Relaxed surfaces of SiGe3S8 (P-4m2)

Miller indices refer to the conventional cell with roughly a = 3.5 Å, c = 21.9 Å. A slab's termination, or an adsorbate's site, needn't be the most stable one. Unless it was free, the lattice is the bulk crystal's, which may come from another functional.

A (001) slab (3 Ge, 8 S and 1 Si atoms), relaxed in r2SCAN+rVV10 with the first 6 atoms held:
12
Lattice="3.446 0 0 0 3.446 0 0 0 33.217" pbc="T T F"
S 1.723 0 12.495
Ge 0 0 13.911
S 0 1.723 15.327
S 1.723 0 18.041
Ge 1.723 1.723 19.457
S 0 1.723 20.872
S 1.723 0 6.949
Ge 1.723 1.723 8.362
S 0 1.723 9.777
S 1.723 0 23.638
Si 0 0 24.954
S 0 1.723 26.269

A (118) slab (21 Ge, 56 S and 7 Si atoms), relaxed in r2SCAN+rVV10:
84
Lattice="4.8734 0 0 0 29.4519 0 0 0 24.9422" pbc="T T F"
S 1.684 15.125 6.228
S 0.773 7.718 6.321
S 0.731 22.59 6.256
S 1.699 0.109 6.621
S 1.32 18.916 6.807
S 1.127 11.469 6.874
S 1.334 4.066 6.982
Ge 2.16 13.416 7.199
Ge 0.282 20.852 7.186
Ge 0.299 6.013 7.3
S 1.071 26.093 7.257
Si 2.131 27.924 7.575
S 3.755 17.055 8.606
S 3.569 9.653 8.706
Ge 2.523 18.901 8.693
S 3.762 2.255 8.817
Ge 4.8 11.5 8.762
S 3.72 13.467 8.772
S 3.597 20.864 8.76
Ge 2.534 4.104 8.87
S 3.614 6.071 8.875
S 3.525 24.397 8.959
Si 4.763 26.138 9.049
S 3.68 27.999 9.038
S 1.286 15.416 10.497
Ge 0.053 17.277 10.498
S 1.266 19.146 10.526
S 1.169 8.03 10.606
Ge 2.398 9.894 10.597
S 1.183 11.767 10.595
S 1.289 0.64 10.713
Ge 0.059 2.503 10.705
S 1.275 4.375 10.701
S 1.124 22.816 10.7
Si 2.35 24.582 10.75
S 1.139 26.36 10.792
S 3.714 13.79 12.381
Ge 2.492 15.659 12.364
S 3.71 17.527 12.354
S 3.571 21.226 12.429
S 3.617 6.403 12.488
Ge 4.834 8.275 12.471
S 3.617 10.147 12.455
Si 4.786 23.001 12.471
S 3.571 24.776 12.513
Ge 2.492 0.891 12.578
S 3.714 2.759 12.561
S 3.71 28.475 12.588
S 1.139 19.642 14.15
S 1.275 12.175 14.241
Ge 0.059 14.047 14.237
S 1.289 15.909 14.229
Si 2.35 21.419 14.192
S 1.124 23.186 14.242
S 1.183 4.783 14.347
Ge 2.398 6.656 14.345
S 1.169 8.519 14.336
S 1.286 1.133 14.445
S 1.266 26.855 14.416
Ge 0.053 28.724 14.444
S 3.68 18.003 15.904
Si 4.763 19.864 15.893
S 3.525 21.605 15.984
S 3.614 10.479 16.067
Ge 2.534 12.445 16.072
S 3.762 14.294 16.126
S 3.72 3.082 16.17
Ge 4.8 5.05 16.181
S 3.569 6.897 16.236
S 3.597 25.137 16.182
Ge 2.523 27.1 16.249
S 3.755 28.946 16.337
Si 2.131 18.078 17.367
Ge 0.299 10.537 17.642
Ge 2.16 3.134 17.743
S 1.071 19.908 17.685
Ge 0.282 25.15 17.757
S 1.334 12.483 17.96
S 1.127 5.081 18.068
S 1.32 27.085 18.135
S 1.699 16.441 18.321
S 0.773 8.832 18.622
S 1.684 1.424 18.714
S 0.731 23.412 18.686

A (001) slab (3 Ge, 8 S and 1 Si atoms), relaxed in r2SCAN+rVV10 with the first 6 atoms held:
12
Lattice="3.446 0 0 0 3.446 0 0 0 33.263" pbc="T T F"
S 1.723 0 12.496
Ge 1.723 1.723 13.912
S 0 1.723 15.327
S 1.723 0 18.087
Si 0 0 19.404
S 0 1.723 20.722
S 1.723 0 6.949
Ge 0 0 8.362
S 0 1.723 9.776
S 1.723 0 23.487
Ge 1.723 1.723 24.901
S 0 1.723 26.314

A (102) slab (12 Ge, 32 S and 4 Si atoms), relaxed in r2SCAN+rVV10 with the first 20 atoms held:
48
Lattice="3.446 0 0 0 23.1283 0 0 0 26.2512" pbc="T T F"
S 0 2.352 11.041
S 0 13.966 11.056
Ge 1.723 3.703 11.462
Ge 0 9.51 11.47
Ge 1.723 15.318 11.478
Si 0 21.075 11.47
S 1.723 10.862 11.892
S 1.723 22.332 11.863
S 0 7.646 12.693
S 0 19.304 12.722
S 1.723 4.541 13.529
S 1.723 16.155 13.544
S 0 1.325 14.33
S 0 12.94 14.346
Ge 1.723 2.676 14.752
Ge 0 8.484 14.76
Ge 1.723 14.291 14.768
Si 0 20.048 14.76
S 1.723 9.835 15.181
S 1.723 21.305 15.152
S 1.723 7.118 6.96
S 1.723 10.254 6.955
S 1.723 18.88 7.091
S 1.723 21.855 7.24
S 0 15.696 7.441
S 0 3.98 7.461
Ge 0 8.888 7.564
Si 0 20.521 7.727
Ge 1.723 5.198 8.179
Ge 1.723 16.879 8.211
S 0 8.249 9.676
S 0 19.877 9.749
S 1.723 5.621 10.357
S 1.723 17.246 10.395
S 0 6.564 15.861
S 0 18.231 15.859
S 1.723 3.937 16.547
S 1.723 15.585 16.533
Si 0 18.673 17.947
Ge 0 6.98 18.042
S 1.723 19.813 18.6
Ge 1.723 3.291 18.656
Ge 1.723 15.051 18.671
S 1.723 8.199 18.76
S 0 16.878 19.158
S 0 1.925 19.264
S 0 5.062 19.262
S 0 13.73 19.358

A (113) slab (18 Ge, 48 S and 6 Si atoms), relaxed in r2SCAN+rVV10 with the first 26 atoms held:
72
Lattice="4.8734 0 0 2.4367 23.2563 0 0 0 27.6375" pbc="T T F"
S 1.218 4.644 11.435
Ge 4.873 8.947 11.576
S 6.092 13.251 11.718
S 6.092 21.826 11.99
Ge 4.873 2.917 12.146
S 3.655 7.221 12.288
S 3.655 15.939 12.608
Si 2.437 20.193 12.733
S 1.218 1.19 12.858
S 1.218 9.908 13.178
Ge 2.437 14.212 13.32
S 6.092 18.559 13.475
S 3.655 3.878 13.748
Ge 2.437 8.182 13.89
S 3.655 12.485 14.031
S 3.655 21.06 14.304
Ge 2.437 2.151 14.46
S 1.218 6.455 14.601
S 6.092 15.173 14.921
Si 4.873 19.427 15.046
S 3.655 0.425 15.171
S 3.655 9.143 15.491
Ge 4.873 13.446 15.633
S 3.655 17.793 15.789
S 1.218 3.112 16.061
Ge 4.873 7.416 16.203
Ge 5.341 10.081 6.685
S 6.668 22.962 6.856
S 5.581 15.623 7.103
Ge 4.371 3.774 7.269
S 3.469 8.964 7.435
S 4.144 16.975 7.598
S 1.431 2.756 8.057
S 6.07 11.432 8.412
Si 7.102 21.901 8.424
Ge 2.43 15.808 8.681
S 3.709 5.277 8.919
S 6.032 20.101 8.897
Ge 2.45 9.805 9.248
S 3.593 14.013 9.388
S 3.771 22.582 9.723
Ge 2.42 3.72 9.803
S 1.197 8.055 9.918
S 6.131 16.745 10.357
S 3.687 1.986 10.521
Si 4.847 20.894 10.509
S 3.691 10.703 10.856
Ge 4.868 14.981 10.987
S 3.624 19.272 11.185
S 6.082 11.733 16.385
S 6.063 20.351 16.587
Ge 4.861 1.385 16.794
S 3.617 5.644 16.831
S 3.698 14.393 17.275
Si 2.416 18.731 17.271
S 3.687 22.876 17.409
S 1.28 8.366 17.808
Ge 2.468 12.685 18.007
S 6.207 17.051 18.056
S 3.585 2.333 18.413
Ge 2.447 6.567 18.511
S 3.498 10.9 18.881
S 3.598 19.538 18.875
Ge 2.425 0.524 19.102
Si 4.691 17.759 19.377
S 0.732 5.393 19.582
S 6.082 13.441 19.648
S 4.171 6.743 20.094
Ge 5.404 11.285 20.144
S 6.577 22.596 20.157
S 0.701 0.683 20.682
S 4.312 16.743 20.983
